Relaxed structures from a DFT study of interstitial H in amorphous In-Ga-Zn oxide (In:Ga:Zn = 5:1:3)

They can include metastable forms and reference structures, such as a clean host or a free molecule. Learned potentials proposed many of the starting structures, and made any amorphous part.

A periodic cell (Ga8HIn40O96Zn24, charge -1), relaxed in HSE06:
169
Lattice="12.9606 0 0 0 12.9606 0 0 0 12.9606" pbc="T T T"
O 10.518 2.176 0.063
In 11.571 0.319 0.41
O 2.074 4.81 0.411
In 2.236 6.94 0.369
O 4.471 10.311 0.549
Zn 8.048 11.783 0.465
In 6.833 3.817 0.732
O 0.526 0.978 0.832
Zn 11.268 3.869 0.771
O 4.911 4.987 0.789
O 6.643 7.693 0.777
Ga 3.749 3.527 0.855
O 8.903 9.977 0.915
Zn 1.238 11.95 0.961
O 10.589 5.77 1.125
O 6.403 12.694 1.082
O 9.954 12.373 1.339
O 5.279 2.402 1.378
O 11.662 9.136 1.568
O 2.947 12.752 1.593
Zn 2.999 9.533 1.66
O 0.645 6.773 1.76
Zn 11.709 7.146 2.047
O 3.476 7.517 2.022
Ga 10.416 10.602 2.013
Zn 5.298 11.351 2.128
Zn 1.855 1.421 2.244
O 7.979 2.508 2.151
O 12.474 3.552 2.214
In 5.405 6.394 2.237
In 1.127 4.743 2.293
O 7.269 5.168 2.324
In 7.779 8.754 2.325
Zn 9.322 1.095 2.388
O 1.452 10.547 2.388
O 2.768 3.208 2.457
Zn 9.223 5.563 2.504
In 6.295 1.121 2.781
O 6.634 10.317 3.176
O 10.998 1.325 3.31
O 3.919 10.218 3.307
O 11.753 11.235 3.283
O 8.837 7.233 3.434
In 12.929 9.535 3.392
O 9.38 9.976 3.452
O 8.047 0.197 3.595
Ga 11.592 2.985 3.721
Zn 7.462 3.716 3.661
O 6.159 7.692 3.677
In 2.836 12.005 3.651
O 10.186 4.235 3.85
O 5.013 12.755 3.759
O 1.395 0.604 3.918
In 2.61 7.146 3.883
O 4.282 5.595 4.047
O 11.664 7.808 3.999
In 4.055 3.532 4.218
O 1.335 5.54 4.166
O 5.921 2.633 4.348
In 8.019 11.197 4.45
In 5.216 9.34 4.63
In 11.104 12.599 4.714
O 1.133 8.373 4.766
In 9.897 8.457 4.878
O 12.72 2.903 5.182
In 7.447 6.862 5.159
O 7.602 4.737 5.326
Zn 8.799 0.738 5.386
O 2.488 3.006 5.401
Ga 0.862 1.409 5.463
O 3.749 8.029 5.461
O 7.895 9.069 5.46
Zn 12.645 7.112 5.565
O 3.181 12.109 5.704
In 9.678 4.618 5.773
In 1.105 4.48 5.934
In 5.212 12.516 5.86
O 10.899 9.957 6.054
O 7.376 12.412 6.075
O 12.522 0.149 6.175
O 8.635 2.394 6.298
In 4.402 6.086 6.262
O 9.423 6.747 6.263
O 12.197 5.421 6.378
O 5.473 10.421 6.427
In 6.568 3.038 6.608
O 4.73 4.049 6.553
H 10.139 10.309 6.602
In 2.065 8.597 6.731
O 1.054 10.51 6.674
O 2.343 6.192 6.802
O 6.179 6.933 6.793
O 5.206 1.314 7.044
O 1.798 1.343 7.103
Zn 3.53 2.454 7.069
Zn 7.254 9.652 7.17
Ga 12.386 9.951 7.215
O 12.917 8.176 7.423
In 1.959 12.205 7.393
O 8.908 10.562 7.708
O 9.945 4.345 7.772
Zn 8.12 12.328 7.911
Zn 11.699 0.031 7.967
O 1.12 4.075 8.162
In 11.996 4.483 8.275
In 9.258 2.397 8.405
In 9.589 6.478 8.4
O 3.022 9.024 8.483
O 11.634 10.982 8.531
O 9.753 0.343 8.617
In 4.698 10.252 8.594
O 3.659 12.026 8.582
O 7.194 2.866 8.659
In 2.329 5.73 8.845
O 6.412 9.128 8.813
O 11.864 2.47 8.86
In 6.274 7.095 8.9
O 10.443 8.326 8.879
In 1.144 2.022 8.999
Ga 10.046 10.087 9.029
O 6.532 12.24 9.015
O 0.563 12.903 8.986
In 4.93 0.626 9.104
O 4.35 6.335 9.076
O 3.416 2.123 9.167
O 7.874 5.86 9.311
O 11.28 5.929 9.618
In 12.374 7.878 9.637
O 1.297 7.124 9.922
In 7.389 3.993 10.444
O 9.423 2.884 10.471
O 0.444 9.759 10.514
Zn 9.853 12.553 10.535
In 2.397 8.799 10.557
Zn 3.855 3.201 10.699
O 2.712 4.841 10.696
O 9.89 10.608 10.741
In 0.145 11.822 10.712
O 4.126 10.031 10.783
O 5.385 4.377 10.909
Ga 4.446 5.944 10.943
Zn 6.859 11.899 10.877
O 0.743 2.487 11.018
In 11.496 2.529 10.978
O 6.118 7.18 11.114
O 11.555 0.351 11.185
O 5.121 0.07 11.256
Zn 1.096 4.319 11.719
O 12.013 7.699 11.735
O 1.932 12.406 11.75
O 3.659 7.366 11.845
O 8.386 12.868 11.752
O 11.99 4.44 11.946
In 10.69 6.171 11.9
O 9.086 7.54 11.857
Zn 8.862 9.484 11.934
O 7.02 10.263 11.876
Zn 8.786 1.786 12.087
O 7.009 2.478 12.077
In 3.79 11.685 12.099
In 5.422 8.938 12.156
Zn 1.764 1.339 12.279
O 7.989 5.011 12.308
Ga 7.5 6.759 12.285
O 3.388 2.382 12.415
In 12.739 9.325 12.703
Zn 5.656 1.185 12.77
O 12.572 11.39 12.845
O 1.816 8.954 12.852
